Relaxed structures: Zr3Ru on amorphous Al2O3

The learned potential PET-MAD made the oxide and the electrode by melting and quenching. DFT then relaxed the atoms toward forces of 0.1 eV/Å.

A periodic stack of oxide and electrode (Al58O87Ru15Zr43), relaxed in r2SCAN:
203
Lattice="10.5 0 0 0 10.5 0 0 0 26.3474" pbc="T T T"
O 7.333 8.385 0.062
O 9.848 10.16 0.078
Al 9.698 3.249 0.521
O 1.617 5.831 0.523
O 6.792 5.606 0.606
Al 10.489 6.29 0.708
O 0.991 3.111 1.137
O 4.081 1.628 1.225
O 3.913 4.568 1.213
O 9.609 4.872 1.416
O 2.345 9.507 1.392
O 8.846 1.899 1.456
O 6.36 3.178 1.521
Al 4.707 10.345 1.567
O 6.481 0.21 1.662
Al 9.712 0.327 1.706
Al 7.064 8.951 1.785
Al 2.533 5.44 1.924
O 0.036 7.619 1.93
Al 4.646 3.128 1.999
O 5.272 8.59 1.956
Al 7.201 1.74 2.154
O 0.693 0.952 2.344
Al 6.806 5.785 2.385
Al 1.589 8.285 2.425
O 8.729 9.533 2.428
O 2.848 7.084 2.592
O 7.58 7.364 2.603
Al 1.135 2.755 2.869
Al 2.206 0.283 3.028
Al 4.488 7.54 3.129
Al 9.379 4.698 3.198
Al 9.189 7.83 3.204
O 3.976 10.492 3.236
O 1.889 4.486 3.291
O 7.643 4.527 3.342
O 5.288 5.973 3.267
O 4.898 3.302 3.687
O 10.179 3.243 3.781
O 1.328 9.391 3.825
O 7.151 1.788 3.928
O 2.251 1.865 3.921
O 9.663 6.2 3.943
Al 6.982 3.446 4.619
Al 4.608 4.748 4.577
O 4.424 8.345 4.712
O 9.41 0.677 4.844
O 9.52 8.383 4.874
Al 4.499 10.119 4.901
O 3.372 5.97 4.976
Al 1.952 4.916 5.073
Al 0.021 9.787 5.069
Al 9.872 2.348 5.306
Al 7.608 0.752 5.444
O 5.994 4.535 5.636
O 6.079 10.319 5.607
Al 2.523 1.996 5.698
Al 9.675 6.721 5.727
O 8.367 3.138 5.776
O 3.109 3.699 5.795
O 3.175 0.31 5.882
O 0.687 5.657 5.98
Al 3.847 7.304 6.007
O 0.834 2.232 6.246
O 8.076 6.249 6.38
O 0.657 9.972 6.674
O 2.502 7.966 6.836
Al 6.53 5.596 7.029
O 4.973 6.55 7.101
Al 2.378 9.701 7.306
Zr 7.725 2.701 7.875
Zr 3.812 4.462 7.915
Zr 6.386 10.395 7.872
Zr 1.17 6.518 8.028
Zr 9.755 9.343 8.277
Zr 0.733 1.56 8.4
Zr 8.702 6.471 8.462
Ru 5.266 2.72 9.094
Zr 4.46 7.678 9.139
Ru 8.949 1.349 9.542
Zr 3.637 0.711 9.59
Ru 2.256 3.266 9.557
Ru 1.439 9.339 9.753
Zr 6.645 4.829 9.922
Zr 9.963 4.004 10.223
Zr 7.42 8.529 10.423
Zr 2.386 5.534 10.655
Zr 10.421 7.291 10.781
Zr 6.611 1.252 10.857
Ru 5.061 9.49 10.931
Ru 4.939 6.351 11.438
Zr 9.945 10.376 11.383
Zr 4.419 3.537 11.647
Zr 1.592 2.071 11.802
Zr 2.506 8.794 11.887
Zr 8.185 5.964 12.343
Zr 8.782 2.681 12.815
Ru 8.626 8.543 12.887
Zr 4.227 0.652 13.182
Zr 5.579 8.154 13.181
Ru 6.175 2.293 13.353
Zr 0.377 4.548 13.43
Zr 3.206 6.201 13.581
Zr 7.517 0.05 14.178
Zr 0.114 7.61 14.191
Zr 6.096 4.817 14.27
Zr 0.428 0.68 14.406
Zr 3.042 3.215 14.451
Zr 2.773 9.021 14.851
Zr 7.641 7.479 15.36
Ru 8.958 4.999 15.453
Ru 5.189 9.686 15.805
Zr 8.539 2.358 15.896
Ru 0.569 2.869 15.897
Zr 5.438 1.925 16.007
Ru 2.825 0.996 16.061
Zr 1.631 5.829 16.102
Ru 9.373 9.471 16.055
Ru 4.508 4.581 16.234
Zr 4.646 7.141 16.348
Ru 1.469 8.479 16.986
Zr 7.117 5.052 17.33
Zr 7.178 10.057 17.39
Zr 0.394 0.474 17.628
Zr 2.914 3.202 17.666
Zr 9.695 7.434 17.737
Zr 10.3 4.2 17.858
Zr 3.496 9.737 17.876
Al 2.252 6.336 18.718
O 6.572 5.187 19.547
O 3.129 3.413 19.617
O 6.667 9.901 19.654
Al 8.269 4.71 19.828
O 3.744 6.465 19.903
O 9.103 7.998 19.88
O 3.783 9.221 19.876
O 0.165 3.354 20.171
O 1.324 7.002 20.225
O 0.165 0.687 20.291
Al 5.378 6.073 20.436
Al 7.523 8.567 20.424
O 8.088 3.042 20.514
Al 5.119 10.216 20.519
Al 1.867 3.145 20.699
O 5.367 1.555 20.944
Al 9.557 1.969 20.857
Al 10.221 7.118 20.941
O 6.085 7.615 20.878
Al 2.868 7.866 20.859
O 9.305 5.568 21.123
Al 6.985 2.024 21.373
Al 1.288 0.278 21.568
O 2.384 1.665 21.613
O 8.242 0.793 21.668
O 1.801 9.093 21.707
O 1.594 4.467 21.921
Al 10.331 4.383 21.96
O 4.417 10.195 22.125
Al 4.053 1.702 22.25
O 7.752 8.622 22.205
O 5.781 5.662 22.282
O 3.196 6.93 22.424
O 9.938 2.738 22.479
O 4.096 3.628 22.553
Al 2.998 5.125 22.665
Al 6.439 7.388 22.703
O 10.405 7.408 22.78
O 6.787 2.822 23.029
Al 8.233 10.108 23.022
Al 5.635 4.184 23.221
O 0.628 0.068 23.252
Al 1.015 8.773 23.271
O 9.725 4.883 23.66
Al 4.997 10.004 23.748
O 5.166 8.213 23.752
O 6.69 10.474 23.87
O 4.328 1.209 23.965
Al 9.271 6.549 23.973
Al 9.36 3.155 24.122
O 7.457 6.771 24.174
Al 3.635 7.259 24.227
O 9.307 9.324 24.217
O 8.762 1.348 24.307
Al 7.027 1.606 24.363
O 2.979 5.526 24.366
O 2.285 8.553 24.634
Al 10.351 0.542 24.839
O 5.552 4.474 24.965
O 0.107 2.608 25.29
O 1.637 0.697 25.629
O 3.244 3.086 25.551
O 8.367 3.628 25.638
Al 4.384 1.646 25.7
O 6.113 2.115 25.702
Al 3.906 4.902 25.728
O 4.607 6.749 25.735
Al 6.407 6.912 25.74
O 9.736 7.091 25.657
Al 8.963 8.731 25.811
Al 1.709 2.437 26.021
Al 2.562 9.75 25.988
O 4.291 10.223 26
Al 6.708 3.869 26.231

A periodic stack of oxide and electrode (Al58O87Ru15Zr43), relaxed in r2SCAN:
203
Lattice="10.5 0 0 0 10.5 0 0 0 27.0278" pbc="T T T"
O 9.738 10.407 0.02
O 2.373 7.639 0.084
O 7.185 8.544 0.119
Al 9.032 8.643 0.134
O 3.73 4.296 0.371
O 6.469 3.448 0.49
O 4.304 1.373 0.664
Al 3.105 6.073 0.651
Al 0.758 0.55 0.781
Al 6.051 1.771 0.783
Al 3.121 2.694 0.832
O 9.405 4.421 0.794
O 6.589 5.936 0.77
Al 3.863 10.106 0.945
O 2.074 9.935 1.196
Al 7.614 4.577 1.274
O 1.417 5.918 1.446
Al 1.331 7.979 1.439
Al 5.977 7.538 1.509
O 10.053 8.219 1.515
O 5.213 9.4 1.9
O 4.308 6.637 1.971
Al 10.462 5.2 2.088
O 0.123 1.32 2.234
O 6.304 1.438 2.496
O 2.664 2.753 2.507
O 8.229 9.927 2.679
O 7.571 4.215 3.006
O 9.326 6.309 2.987
O 6.946 7.706 2.977
O 2.139 7.884 3.046
Al 6.477 10.155 3.009
Al 8.858 8.244 3.228
Al 1.088 2.352 3.381
O 0.48 4.088 3.428
Al 9.446 0.535 3.457
Al 3.464 6.726 3.526
Al 6.798 2.745 3.763
Al 3.427 3.458 4.019
O 10.284 9.38 3.957
O 8.201 1.667 4.126
O 2.844 5.146 4.154
Al 8.323 5.435 4.189
Al 1.281 8.548 4.406
O 5.045 2.94 4.455
O 0.155 1.449 4.68
O 4.433 7.528 4.736
O 6.181 9.702 4.707
Al 6.434 7.767 4.807
O 2.335 2.349 4.905
Al 0.962 5.228 4.895
O 8.289 8.116 5.012
O 6.868 5.989 5.078
O 1.984 9.965 5.168
O 1.126 6.996 5.301
O 9.624 5.209 5.362
O 7.182 3.416 5.528
Al 0.342 0.009 5.896
Al 8.306 1.919 5.893
Al 2.938 0.763 6.04
Al 0.806 2.551 6.129
O 9.058 0.269 6.227
Al 5.423 2.736 6.321
O 1.261 4.256 6.415
Al 4.093 8.198 6.354
Al 6.804 4.923 6.455
Al 8.686 8.971 6.507
O 4.189 9.994 6.54
Al 6.046 10.046 6.503
O 6.631 1.337 6.598
O 9.623 2.848 6.695
O 5.846 8.006 6.731
O 0.058 8.949 6.765
O 3.996 1.905 6.925
O 1.358 1.091 6.999
Al 9.713 4.681 7.088
Al 0.903 7.353 7.124
O 5.311 4.35 7.155
O 2.706 7.774 7.307
O 8.035 4.847 7.647
Zr 7.521 0.752 8.717
Zr 1.611 4.607 8.736
Zr 6.917 8.17 8.72
Zr 4.266 0.831 8.818
Zr 9.835 9.375 9.012
Zr 5.098 4.731 9.355
Zr 2.439 8.013 9.443
Zr 8.269 4.207 9.723
Zr 10.12 6.65 9.671
Zr 0.901 1.551 9.867
Ru 5.827 2.17 10.296
Ru 2.839 5.727 10.604
Ru 6.99 6.18 10.715
Zr 3.299 2.81 10.976
Ru 0.648 9.705 11.052
Zr 6.158 10.165 11.226
Zr 4.811 7.365 11.477
Zr 8.862 1.406 11.634
Zr 0.369 4.095 11.617
Zr 8.465 8.502 11.842
Zr 3.03 10.139 11.822
Zr 6.486 3.97 12.209
Zr 1.092 7.445 12.404
Zr 8.972 5.863 12.928
Zr 1.215 1.802 13.199
Zr 3.567 4.794 13.255
Zr 4.706 1.547 13.54
Ru 10.049 10.317 13.463
Ru 3.309 7.371 13.685
Ru 5.235 9.598 13.866
Zr 6.28 6.954 14.229
Zr 9.023 3.115 14.343
Zr 7.486 0.338 14.485
Zr 0.884 5.26 14.739
Zr 9.651 8.222 14.845
Zr 2.427 9.785 14.941
Zr 5.888 3.851 15.364
Ru 3.645 5.478 15.707
Zr 2.58 2.703 16.019
Ru 4.463 8.061 15.955
Zr 9.893 0.547 16.294
Ru 1.454 7.583 16.292
Zr 8.791 5.775 16.589
Zr 4.989 0.863 16.657
Ru 8.005 3.08 16.666
Zr 7.068 8.801 16.935
Ru 1.658 0.366 17.422
Zr 5.623 6.062 17.494
Zr 10.355 3.163 17.571
Zr 1.692 5.474 17.68
Ru 7.585 0.669 17.87
Ru 4.219 3.641 17.935
Zr 3.369 8.846 17.953
Zr 10.239 8.396 18.253
Ru 7.752 7.151 18.783
Zr 6.53 2.9 18.856
Al 10.018 0.763 19.196
Zr 2.639 1.948 19.177
O 0.328 2.377 19.831
Al 3.659 4.979 19.827
O 1.896 5.434 19.829
O 3.753 8.098 19.865
Zr 7.43 9.871 20.072
O 0.799 8.232 20.268
Al 5.398 7.391 20.383
O 9.489 10.022 20.491
O 6.956 6.277 20.678
O 6.749 3.22 20.904
Al 2.434 8.47 20.92
O 4.604 5.798 21.123
Al 0.889 6.056 21.123
O 2.412 2.262 21.52
Al 0.706 2.825 21.52
Al 6.07 4.788 21.536
Al 9.955 8.578 21.511
O 5.673 8.748 21.548
O 9.792 6.684 21.604
O 2.196 7.018 21.9
O 7.277 0.564 21.999
Al 8.063 6.688 21.982
O 0.818 4.534 22.175
O 2.924 9.618 22.231
Al 6.277 2.062 22.3
O 8.269 8.436 22.373
O 5.109 3.521 22.63
O 10.169 2.135 22.68
O 4.81 0.856 22.786
Al 3.3 1.735 22.935
O 7.16 5.453 22.902
Al 4.771 9.444 22.905
O 0.277 8.99 23.069
Al 7.579 9.819 23.224
Al 2.913 6.789 23.418
Al 1.726 9.871 23.51
O 7.399 2.726 23.637
Al 8.936 1.892 23.771
Al 1.278 4.861 23.85
O 3.087 5.1 23.762
O 1.868 1.027 23.94
O 4.029 7.981 23.994
Al 4.404 4.047 24.112
Al 7.322 4.401 24.283
O 1.227 6.55 24.271
O 6.179 9.479 24.254
O 8.591 0.228 24.381
O 3.435 2.676 24.563
Al 0.387 8.032 24.659
O 1.895 8.977 25.017
O 5.745 4.504 25.132
O 8.707 4.881 25.14
Al 1.835 2.258 25.211
O 0.88 3.794 25.194
O 9.312 2.282 25.612
O 9.564 7.987 25.686
Al 3.444 8.096 25.758
Al 6.186 9.555 26.039
Al 8.582 0.778 26.075
Al 9.751 3.941 26.076
O 4.329 6.495 26.338
O 4.451 9.424 26.415
O 6.877 0.684 26.619
Al 5.368 5.034 26.787
O 1.723 1.889 26.946

A periodic stack of oxide and electrode (Al58O87Ru15Zr43), relaxed in r2SCAN:
203
Lattice="10.5 0 0 0 10.5 0 0 0 26.5987" pbc="T T T"
O 0.137 7.268 0.148
O 7.23 4.004 0.158
Al 5.537 3.936 0.388
Al 6.238 8.353 0.523
O 6.328 10.106 0.538
O 0.691 1.604 0.648
Al 2.754 5.279 0.767
O 8.031 7.982 0.762
Al 0.856 3.372 0.905
O 4.312 8.392 0.851
Al 6.104 1.177 1.137
O 0.944 9.493 1.265
O 2.52 3.635 1.58
Al 8.074 3.743 1.642
O 7.648 1.898 1.889
O 9.9 3.954 1.873
O 1.913 6.384 1.89
Al 0.72 7.735 1.901
Al 1.065 0.579 2.072
O 5.123 4.039 2.138
O 6.21 7.328 2.255
O 4.939 1.416 2.464
Al 4.532 7.914 2.529
Al 3.767 2.875 2.604
O 9.733 6.916 2.646
Al 8.043 7.693 2.595
O 7.555 5.047 2.724
O 2.506 1.116 2.856
Al 8.424 0.726 2.988
Al 5.801 5.5 2.976
O 10.192 0.734 3.11
O 4.067 6.337 3.118
O 7.89 9.531 3.084
Al 10.029 5.218 3.244
Al 3.946 0.323 3.411
Al 2.33 6.316 3.724
O 1.443 7.987 3.704
O 4.358 9.144 3.772
O 1.197 4.9 3.962
O 3.474 3.322 4.321
O 7.862 7.475 4.509
O 8.342 1.176 4.716
O 9.142 4.924 4.792
O 5.938 5.569 4.75
Al 10.273 0.798 4.936
Al 7.954 9.211 4.881
O 4.405 0.738 5.037
O 0.295 2.522 5.109
Al 0.752 8.787 5.143
Al 1.823 3.504 5.203
Al 7.656 5.86 5.19
O 9.654 9.544 5.168
O 2.939 6.254 5.489
O 1.379 10.468 5.506
Al 4.293 2.377 5.633
Al 4.813 9.547 5.652
O 6.642 10.045 5.842
Al 9.796 3.752 5.939
Al 4.708 6.274 5.874
Al 7.305 1.362 6.178
O 5.953 2.642 6.178
O 5.253 7.903 6.295
O 0.621 7.572 6.384
O 2.735 2.342 6.467
O 0.886 4.518 6.587
O 8.473 2.85 6.666
O 7.513 5.464 6.911
Al 1.738 6.252 6.864
Al 2.293 0.612 6.994
O 4.782 4.982 7.093
O 3.73 9.892 7.105
Al 6.353 4.056 7.35
Zr 6.264 8.967 8.175
Zr 0.103 8.243 8.38
Zr 8.684 2.259 8.642
Ru 8.874 10.228 8.845
Zr 0.98 4.12 8.867
Zr 7.899 5.957 9.018
Zr 4.158 5.467 9.065
Zr 3.062 9.219 9.14
Ru 1.913 6.711 9.322
Zr 0.694 0.781 9.561
Ru 6.411 0.988 9.782
Ru 5.823 7.283 10.116
Zr 6.573 3.567 10.339
Zr 3.841 1.925 10.367
Ru 9.271 3.918 10.475
Zr 8.387 8.509 10.632
Ru 2.531 4.3 10.892
Zr 5.646 9.61 11.403
Zr 10.492 5.955 11.457
Zr 0.628 9.015 11.514
Zr 8.477 1.037 11.561
Zr 3.093 7.217 11.686
Zr 0.715 2.777 12.183
Zr 4.682 4.752 12.319
Zr 7.026 6.681 12.464
Zr 3.031 10.36 12.571
Zr 5.728 2.036 13.018
Ru 3.197 2.494 13.059
Zr 8.213 3.975 13.183
Zr 8.571 9.171 13.61
Ru 1.381 7.998 13.975
Zr 2.147 5.093 14.22
Zr 4.182 7.527 14.237
Zr 9.761 6.505 14.533
Zr 1.121 0.409 14.562
Ru 10.411 3.927 14.57
Zr 5.541 10.087 14.687
Zr 8.529 1.366 14.838
Zr 5.314 4.881 15.257
Zr 3.586 2.235 15.681
Zr 7.151 7.384 15.684
Ru 6.268 2.167 15.911
Ru 3.151 9.674 15.989
Ru 0.055 2.009 16.426
Zr 8.15 4.28 16.467
Zr 9.821 9.418 16.456
Zr 1.592 7.435 16.562
Ru 7.397 9.945 16.573
Ru 3.357 5.306 16.952
Zr 4.571 7.622 17.319
Zr 1.081 4.406 17.561
Ru 9.54 6.292 17.581
Zr 1.847 0.664 17.667
Zr 5.255 0.179 17.782
Zr 8.567 1.692 17.995
Zr 5.422 3.297 18.058
Zr 7.89 8.16 18.633
Zr 6.322 5.765 19.035
Al 8.876 4.402 19.192
Al 2.864 6.259 19.53
O 4.428 7.361 19.579
O 9.436 2.763 19.732
O 1.781 4.769 19.729
O 6.02 9.708 19.768
O 6.08 2.059 19.894
Al 10.219 6.842 19.914
O 1.484 7.524 19.925
O 1.519 1.989 20.332
O 3.255 9.944 20.442
O 7.954 5.196 20.501
O 9.028 8.18 20.472
Al 4.72 8.811 20.531
Al 6.726 0.589 20.643
Al 1.676 9.095 20.649
O 0.383 10.293 20.637
Al 10.294 1.596 20.729
Al 2.24 3.561 20.844
O 8.471 0.55 20.885
O 3.789 2.617 20.853
Al 2.894 1.083 21.082
Al 5.446 3.121 21.293
O 5.509 4.94 21.281
Al 9.386 9.617 21.326
O 3.086 6.2 21.546
O 10.445 6.331 21.709
O 7.16 3.023 22.133
Al 7.28 4.907 22.078
O 5.887 0.381 22.189
O 4.967 8.227 22.174
Al 4.777 6.332 22.294
Al 1.589 6.785 22.307
O 10.279 2.224 22.448
O 1.616 8.566 22.355
O 2.12 3.619 22.647
O 2.223 0.69 22.667
Al 8.699 2.747 23.006
O 6.624 6.307 23.007
O 9.739 9.712 23.049
O 4.992 2.96 23.142
O 8.782 4.553 23.223
Al 9.758 6.016 23.337
Al 6.11 1.604 23.479
Al 1.46 2.097 23.533
Al 1.084 9.878 23.524
Al 5.31 9.461 23.577
Al 3.575 3.843 23.716
O 4.141 5.56 23.855
O 0.928 6.202 23.937
O 7.889 1.421 23.995
O 7.092 9.109 24.035
Al 7.158 7.324 24.318
Al 8.548 10.245 24.287
O 5.039 0.553 24.467
O 0.651 0.924 24.576
O 8.897 7.087 24.578
O 4.274 8.428 24.668
O 2.873 2.592 24.784
O 1.49 9.07 25.075
Al 4.413 6.591 25.336
Al 3.901 1.349 25.582
Al 1.143 6.37 25.659
O 6.127 7.095 25.735
O 9.444 9.804 25.748
O 2.762 6.92 26.035
Al 3.119 8.857 25.989
Al 0.85 0.008 26.115
Al 9.26 8.095 26.147
O 2.9 0.136 26.326
O 1.265 4.726 26.356
O 4.332 5.107 26.469
O 5.122 2.234 26.581

A periodic stack of oxide and electrode (Al58O87Ru15Zr43), relaxed in r2SCAN:
203
Lattice="10.5 0 0 0 10.5 0 0 0 27.0626" pbc="T T T"
Al 3.54 1.128 0.115
O 4.394 2.688 0.086
O 5.431 7.469 0.148
Al 1.767 5.374 0.205
O 7.827 9.553 0.215
O 8.402 3.377 0.449
Al 8.972 5.111 0.358
Al 6.08 3.064 0.547
Al 4.224 8.74 0.524
O 4.91 10.359 0.479
O 0.126 4.981 0.888
Al 9.56 9.457 1.015
O 8.008 6.294 1.08
O 1.965 6.924 1.085
Al 6.564 10.42 1.096
O 9.769 0.722 1.152
O 6.886 1.633 1.169
Al 6.314 6.332 1.246
O 5.536 4.701 1.292
O 0.95 9.281 1.34
Al 1.145 0.564 1.551
O 2.34 4.309 1.691
Al 8.703 1.992 1.832
O 2.911 1.1 1.98
Al 3.981 4.598 2.229
O 3.755 8.752 2.239
Al 0.72 4.237 2.442
Al 2.581 7.47 2.643
O 9.194 8.725 2.624
O 10.216 2.817 2.684
O 6.499 9.568 2.699
O 6.265 6.988 2.849
O 3.746 6.154 3.086
Al 7.592 8.161 3.227
O 0.699 0.327 3.381
O 8.105 1.465 3.419
O 4.436 3.364 3.419
Al 3.477 1.83 3.459
Al 4.851 9.529 3.484
Al 0.106 9.192 3.663
O 1.439 7.969 3.923
O 4.893 0.758 4.008
Al 0.292 1.861 4.118
O 0.721 4.948 4.069
O 1.983 2.574 4.224
Al 5.119 6.771 4.185
Al 6.815 1.172 4.526
O 4.71 8.354 4.728
O 7.843 7.575 4.806
Al 5.127 3.75 5.061
Al 2.134 4.217 5.246
O 5.378 5.45 5.254
O 9.866 9.334 5.303
O 6.507 2.712 5.355
Al 10.141 5.058 5.577
Al 1.64 7.422 5.659
O 10.094 1.667 5.755
O 2.624 5.964 5.823
O 7.423 0.16 5.881
O 8.573 4.532 5.935
O 3.631 3.51 5.992
O 10.459 6.77 6.046
Al 9.035 7.867 5.971
Al 9.197 0.203 6.368
O 0.802 3.97 6.372
O 2.145 8.843 6.591
Al 7.394 3.572 6.731
Al 0.459 2.467 7.228
Zr 4.262 5.542 7.283
O 1.909 1.307 7.392
O 5.743 3.966 7.382
O 8.403 8.199 7.583
Al 1.147 10.046 7.553
Zr 6.612 9.704 7.744
Zr 3.973 2.355 7.892
Zr 3.646 8.934 8.244
O 7.932 3.019 8.368
Al 7.778 6.954 8.896
Ru 5.283 6.992 9.11
Zr 9.393 9.472 9.285
Zr 0.482 6.595 9.386
Ru 5.069 0.531 9.465
Zr 6.208 4.281 9.454
Zr 1.506 1.617 9.661
Zr 9.542 3.71 9.704
Zr 7.552 1.366 9.855
Ru 1.437 8.973 9.878
Zr 2.982 4.369 10.075
Zr 3.256 7.218 10.818
Zr 6.007 8.995 10.918
Ru 10.26 0.635 11.229
Ru 0.547 5.08 11.399
Zr 4.781 2.41 11.609
Zr 2.835 10.389 11.592
Zr 8.431 6.67 11.696
Zr 5.568 5.593 12.136
Zr 7.987 3.229 12.262
Zr 0.723 7.988 12.434
Zr 1.01 2.531 12.598
Ru 5.992 0.417 12.816
Zr 8.606 10.272 13.027
Zr 2.713 5.402 13.23
Ru 6.586 7.721 13.446
Zr 3.931 8.487 13.635
Zr 10.036 5.032 13.884
Ru 4.786 3.778 14.032
Zr 3.807 1.253 14.536
Zr 1.134 10.113 14.613
Zr 6.813 2.124 14.817
Zr 7.011 5.325 14.953
Ru 1.473 6.956 15.027
Zr 9.133 7.738 15.037
Zr 6.41 9.564 15.397
Zr 1.828 3.868 15.626
Zr 9.799 2.182 15.754
Ru 9.3 10.133 15.924
Zr 3.907 6.654 16.177
Ru 3.307 9.348 16.326
Zr 4.67 3.622 16.701
Ru 6.501 7.358 16.83
Zr 9.537 5.122 16.902
Ru 5.261 0.98 17.034
Zr 0.995 8.235 17.208
Zr 2.301 1.288 17.437
Ru 7.41 3.069 17.587
Zr 7.91 0.612 17.997
Ru 0.243 2.8 18.364
Zr 6.646 5.397 18.449
Zr 8.455 8.009 18.392
Zr 4.847 9.346 18.43
Zr 2.303 4.4 18.631
Al 0.08 6.199 19.098
O 8.794 5.752 19.197
Zr 5.099 1.983 19.266
O 0.118 7.98 19.504
Al 8.851 3.727 19.591
O 8.923 10.497 19.879
O 1.448 5.764 20.05
O 4.289 0.219 20.13
Al 10.15 1.22 20.435
O 7.933 7.997 20.607
Al 4.615 4.877 20.728
O 6.291 5.714 20.668
Al 1.921 2.54 20.782
O 3.025 4.028 20.777
O 1.394 0.79 20.917
Al 0.88 8.17 21.107
O 2.531 8.792 21.17
Al 8.596 9.464 21.249
Al 3.008 0.082 21.428
O 8.605 3.894 21.43
O 3.744 6.228 21.589
Al 6.779 7.174 21.593
Al 2.081 5.435 21.674
O 5.579 3.647 21.931
Al 7.088 4.582 21.865
O 10.197 9.194 22.014
O 1.006 3.461 22.099
O 5.502 8.217 22.121
O 9.403 1.501 22.163
O 3.258 1.915 22.168
Al 3.721 7.913 22.241
O 1.038 6.821 22.252
O 7.472 9.936 22.492
Al 9.77 3.288 22.808
O 7.385 6.031 22.888
O 3.889 9.928 22.901
Al 4.853 2.34 22.968
Al 5.73 9.801 23.134
Al 8.099 0.958 23.375
O 6.104 1.157 23.383
Al 2.256 3.204 23.496
O 9.857 4.992 23.591
O 2.198 5.092 23.604
Al 10.314 9.232 23.79
Al 0.623 6.208 23.89
O 3.145 7.681 23.931
O 9.843 7.522 24.144
O 8.478 2.603 24.183
O 3.971 3.226 24.211
Al 8.557 6.223 24.257
O 1.123 2.334 24.454
O 1.319 9.831 24.48
O 8.936 10.136 24.559
Al 3.373 9.394 24.678
O 5.301 9.004 24.77
Al 3.101 6.131 24.854
O 4.912 5.891 25.001
O 7.503 7.487 25.171
Al 1.65 0.921 25.262
O 3.414 0.592 25.379
Al 5.76 7.401 25.387
Al 8.034 3.459 25.638
Al 4.544 3.994 25.697
O 8.589 5.126 25.699
O 1.35 6.536 25.667
Al 8.477 8.847 25.753
O 6.309 3.562 25.895
O 3.079 4.871 26.226
O 2.935 8.678 26.405
O 10.002 8.473 26.621
Al 1.276 8.12 26.925
O 1.664 1.134 27.005
